Relaxed structures: BaSr2GaO4F

In BaSr2GaO4F, one O atom in 16 was replaced by P or Se. All runs used one cell of 36 atoms, in which the atoms and the lattice relaxed.

BaSr2GaO4F (I4/mcm), relaxed in r2SCAN+rVV10:
{"group": "I4/mcm", "cell": {"a": 6.868, "c": 11.388}, "sites": [["Ba", "4a", 0, 0, 0.25], ["F", "4c", 0, 0, 0], ["Ga", "4b", 0, 0.5, 0.25], ["O", "16l", 0.1438, 0.3562, 0.1423], ["Sr", "8h", 0.1671, 0.3329, 0.5]]}

P substituting for O in BaSr2GaO4F (I4/mcm), 1 in 16, spin-polarized, relaxed in HSE06:
36
Lattice="-7.0355 0.0191 -0.0847 0.0191 -7.0355 -0.0847 0.1409 0.1409 11.5442" pbc="T T T"
Sr -4.706 -5.748 -0.07
F -6.913 -7 -0.007
Sr -5.761 -2.234 -0.031
Sr -2.239 -1.197 0.015
F -3.492 -3.405 0.078
Sr -1.025 -4.552 0.163
O -2.437 -5.964 1.556
O -5.982 -4.434 1.581
O -4.443 -0.915 1.583
O -0.926 -2.474 1.666
Ga -3.445 -6.973 2.749
Ga -6.98 -3.453 2.816
Ba -3.486 -3.479 2.833
Ba 0.029 0.022 2.918
O -4.459 -5.987 3.968
O -5.994 -2.467 4.026
O -0.948 -4.475 4.103
O -2.479 -0.95 4.052
Sr -5.813 -4.671 5.638
F -3.491 -3.526 5.647
Sr -4.669 -1.142 5.592
Sr -2.282 -5.809 5.681
Sr -1.162 -2.305 5.722
F -0.018 0.017 5.732
O -4.583 -6.134 7.112
O -2.626 -1.075 7.197
O -6.006 -2.479 7.3
O -0.926 -4.453 7.409
Ga -3.488 0.039 8.412
Ba -3.624 -3.206 8.51
Ba -6.733 -0.096 8.51
Ga 0.051 -3.476 8.688
P -2.137 -5.664 9.531
O -5.839 -4.287 9.826
O -4.39 -0.863 9.785
O -0.778 -2.33 9.911

P substituting for O in BaSr2GaO4F (I4/mcm), 1 in 16, spin-polarized, relaxed in PBEsol:
36
Lattice="-6.9661 0.0218 -0.0832 0.0218 -6.9661 -0.0832 0.1377 0.1377 11.4949" pbc="T T T"
Sr -4.644 -5.698 -0.077
F -6.849 -6.924 -0.006
Sr -5.71 -2.217 -0.031
Sr -2.226 -1.172 0.006
F -3.452 -3.377 0.077
Sr -1.012 -4.506 0.166
O -2.406 -5.9 1.538
O -5.903 -4.399 1.569
O -4.417 -0.923 1.575
O -0.927 -2.431 1.652
Ga -3.412 -6.906 2.742
Ga -6.911 -3.417 2.804
Ba -3.452 -3.439 2.818
Ba 0.033 0.02 2.901
O -4.423 -5.917 3.967
O -5.924 -2.43 4.02
O -0.951 -4.445 4.091
O -2.444 -0.951 4.05
Sr -5.758 -4.621 5.61
F -3.458 -3.483 5.625
Sr -4.622 -1.128 5.578
Sr -2.268 -5.762 5.657
Sr -1.149 -2.286 5.693
F -0.011 0.014 5.708
O -4.538 -6.053 7.081
O -2.581 -1.066 7.164
O -5.957 -2.463 7.251
O -0.942 -4.436 7.373
Ga -3.437 0.057 8.391
Ba -3.594 -3.174 8.467
Ba -6.668 -0.1 8.467
Ga 0.037 -3.457 8.661
P -2.082 -5.576 9.48
O -5.767 -4.252 9.797
O -4.349 -0.855 9.763
O -0.78 -2.295 9.88

P substituting for O in BaSr2GaO4F (I4/mcm), 1 in 16, spin-polarized, relaxed in r2SCAN:
36
Lattice="-7.0273 0.0184 -0.0794 0.0184 -7.0273 -0.0794 0.132 0.132 11.5428" pbc="T T T"
Sr -4.701 -5.752 -0.061
F -6.912 -6.995 -0.006
Sr -5.762 -2.24 -0.031
Sr -2.247 -1.197 0.018
F -3.491 -3.408 0.073
Sr -1.025 -4.548 0.168
O -2.44 -5.963 1.559
O -5.97 -4.431 1.589
O -4.447 -0.924 1.59
O -0.927 -2.466 1.669
Ga -3.446 -6.969 2.759
Ga -6.974 -3.451 2.823
Ba -3.483 -3.476 2.838
Ba 0.028 0.022 2.918
O -4.458 -5.981 3.98
O -5.988 -2.466 4.037
O -0.953 -4.476 4.1
O -2.476 -0.953 4.059
Sr -5.811 -4.663 5.643
Sr -4.665 -1.142 5.601
Sr -2.286 -5.809 5.689
F -3.489 -3.517 5.655
Sr -1.158 -2.307 5.722
F -0.012 0.016 5.734
O -4.573 -6.117 7.122
O -2.613 -1.068 7.201
O -6.004 -2.481 7.3
O -0.93 -4.453 7.399
Ga -3.486 0.037 8.421
Ba -3.611 -3.216 8.511
Ba -6.739 -0.088 8.511
Ga 0.044 -3.478 8.685
P -2.152 -5.675 9.555
O -5.848 -4.303 9.83
O -4.393 -0.87 9.794
O -0.798 -2.343 9.909

P substituting for O in BaSr2GaO4F (I4/mcm), 1 in 16, spin-polarized, relaxed in r2SCAN+rVV10:
36
Lattice="-6.9882 0.0186 -0.0768 0.0186 -6.9882 -0.0768 0.1275 0.1275 11.5033" pbc="T T T"
Sr -4.67 -5.728 -0.06
F -6.879 -6.955 -0.007
Sr -5.737 -2.234 -0.032
Sr -2.243 -1.186 0.016
F -3.47 -3.394 0.07
Sr -1.017 -4.521 0.174
O -2.429 -5.932 1.552
O -5.928 -4.41 1.588
O -4.433 -0.93 1.591
O -0.925 -2.443 1.665
Ga -3.43 -6.933 2.754
Ba -3.465 -3.456 2.83
Ga -6.934 -3.431 2.816
Ba 0.029 0.02 2.907
O -4.439 -5.945 3.973
O -5.952 -2.449 4.03
O -2.46 -0.954 4.049
O -0.955 -4.458 4.083
Sr -5.784 -4.634 5.626
F -3.47 -3.494 5.639
Sr -4.638 -1.134 5.588
Sr -2.278 -5.781 5.671
Sr -1.149 -2.299 5.703
F -0.009 0.014 5.716
O -4.546 -6.072 7.104
O -2.587 -1.061 7.181
O -5.973 -2.469 7.276
O -0.935 -4.438 7.368
Ga -3.464 0.039 8.399
Ba -3.591 -3.204 8.481
Ba -6.707 -0.088 8.481
Ga 0.036 -3.467 8.655
P -2.133 -5.637 9.528
O -5.817 -4.291 9.799
O -4.371 -0.867 9.771
O -0.806 -2.333 9.876

Se substituting for O in BaSr2GaO4F (I4/mcm), 1 in 16, relaxed in HSE06:
36
Lattice="-7.041 -0.009 -0.0658 -0.009 -7.041 -0.0658 0.1096 0.1096 11.5846" pbc="T T T"
F -6.972 -7.035 0.029
Sr -4.767 -5.795 -0.009
Sr -5.788 -2.272 -0.03
F -3.51 -3.447 0.095
Sr -2.27 -1.242 0.057
Sr -1.045 -4.561 0.202
O -2.459 -5.975 1.643
O -6.011 -4.464 1.612
O -4.447 -0.931 1.588
O -0.939 -2.486 1.678
Ga -3.487 -7.003 2.799
Ga -7.002 -3.486 2.856
Ba -3.5 -3.526 2.873
Ba -0.001 0.025 2.939
O -4.51 -6.027 4.017
O -0.972 -4.488 4.105
O -6.014 -2.498 4.063
O -2.502 -0.985 4.082
Sr -4.677 -1.161 5.614
Sr -2.285 -5.801 5.749
Sr -5.845 -4.689 5.684
F -3.514 -3.547 5.689
Sr -1.164 -2.32 5.75
F -0.022 0.011 5.755
O -4.609 -6.142 7.195
O -0.857 -4.373 7.288
O -2.617 -1.084 7.261
O -5.971 -2.455 7.38
Ba -3.643 -3.278 8.539
Ba -6.794 -0.127 8.539
Ga -3.587 -0.071 8.452
Ga 0.033 -3.483 8.681
Se -2.262 -5.778 9.71
O -4.493 -0.977 9.789
O -5.904 -4.364 9.863
O -0.839 -2.379 9.929

Se substituting for O in BaSr2GaO4F (I4/mcm), 1 in 16, relaxed in PBEsol:
36
Lattice="-6.9671 -0.0057 -0.061 -0.0057 -6.9671 -0.061 0.1009 0.1009 11.5452" pbc="T T T"
F -6.905 -6.957 0.04
Sr -4.707 -5.742 -0.008
Sr -5.734 -2.254 -0.031
F -3.47 -3.419 0.101
Sr -2.256 -1.221 0.053
Sr -1.032 -4.513 0.217
O -2.431 -5.912 1.622
O -5.929 -4.425 1.609
O -4.424 -0.943 1.587
O -0.939 -2.443 1.67
Ga -3.453 -6.933 2.798
Ba -3.47 -3.482 2.865
Ga -6.928 -3.447 2.854
Ba 0.005 0.017 2.926
O -4.471 -5.951 4.023
O -0.977 -4.457 4.098
O -5.94 -2.46 4.068
O -2.464 -0.984 4.084
Sr -4.627 -1.147 5.607
Sr -2.27 -5.751 5.727
Sr -5.788 -4.634 5.668
F -3.479 -3.499 5.674
Sr -1.148 -2.301 5.729
F -0.013 0.008 5.735
O -4.562 -6.055 7.174
O -2.568 -1.075 7.235
O -0.873 -4.353 7.254
O -5.913 -2.432 7.345
Ga -3.543 -0.062 8.434
Ba -3.606 -3.253 8.502
Ba -6.733 -0.126 8.502
Ga 0.015 -3.466 8.657
Se -2.22 -5.701 9.689
O -5.836 -4.336 9.847
O -4.452 -0.971 9.779
O -0.849 -2.35 9.908

Se substituting for O in BaSr2GaO4F (I4/mcm), 1 in 16, relaxed in r2SCAN:
36
Lattice="-7.0309 -0.008 -0.0592 -0.008 -7.0309 -0.0592 0.0986 0.0986 11.5858" pbc="T T T"
F -6.969 -7.027 0.033
Sr -4.759 -5.796 0
Sr -5.788 -2.277 -0.031
F -3.507 -3.45 0.092
Sr -2.277 -1.239 0.059
Sr -1.045 -4.556 0.211
O -2.465 -5.976 1.641
O -5.996 -4.459 1.625
O -4.455 -0.944 1.603
O -0.939 -2.477 1.684
Ga -3.486 -6.998 2.811
Ga -6.993 -3.481 2.866
Ba -3.501 -3.516 2.879
Ba 0.003 0.018 2.938
O -4.505 -6.017 4.032
O -0.976 -4.487 4.108
O -6.006 -2.495 4.077
O -2.498 -0.985 4.092
Sr -4.673 -1.162 5.627
Sr -5.841 -4.679 5.693
F -3.51 -3.534 5.698
Sr -2.292 -5.804 5.752
Sr -1.16 -2.322 5.752
F -0.014 0.009 5.757
O -4.596 -6.123 7.208
O -0.872 -4.384 7.294
O -2.603 -1.077 7.268
O -5.974 -2.463 7.38
Ba -3.627 -3.288 8.541
Ba -6.8 -0.115 8.541
Ga -3.584 -0.073 8.462
Ga 0.023 -3.489 8.683
Se -2.268 -5.779 9.73
O -4.492 -0.981 9.803
O -5.91 -4.377 9.874
O -0.858 -2.391 9.933

Se substituting for O in BaSr2GaO4F (I4/mcm), 1 in 16, relaxed in r2SCAN+rVV10:
36
Lattice="-6.9892 -0.0067 -0.0562 -0.0067 -6.9892 -0.0562 0.0933 0.0933 11.5479" pbc="T T T"
F -6.933 -6.985 0.033
Sr -4.727 -5.77 0.001
Sr -5.76 -2.269 -0.031
F -3.487 -3.435 0.09
Sr -2.272 -1.229 0.057
Sr -1.036 -4.528 0.218
O -2.451 -5.942 1.634
O -5.952 -4.436 1.625
O -4.44 -0.949 1.603
O -0.938 -2.454 1.682
Ga -3.467 -6.959 2.807
Ga -6.95 -3.459 2.862
Ba -3.481 -3.494 2.871
Ba 0.004 0.017 2.927
O -4.481 -5.977 4.026
O -0.976 -4.467 4.094
O -5.966 -2.475 4.071
O -2.479 -0.983 4.083
Sr -4.644 -1.153 5.615
Sr -2.284 -5.775 5.734
Sr -5.809 -4.648 5.677
F -3.489 -3.508 5.682
Sr -1.15 -2.311 5.733
F -0.01 0.009 5.738
O -4.567 -6.074 7.192
O -2.576 -1.069 7.248
O -0.88 -4.371 7.27
O -5.942 -2.451 7.355
Ga -3.562 -0.07 8.441
Ba -3.602 -3.276 8.512
Ba -6.767 -0.111 8.512
Ga 0.015 -3.476 8.656
Se -2.249 -5.741 9.707
O -5.878 -4.365 9.845
O -4.468 -0.976 9.782
O -0.867 -2.38 9.901
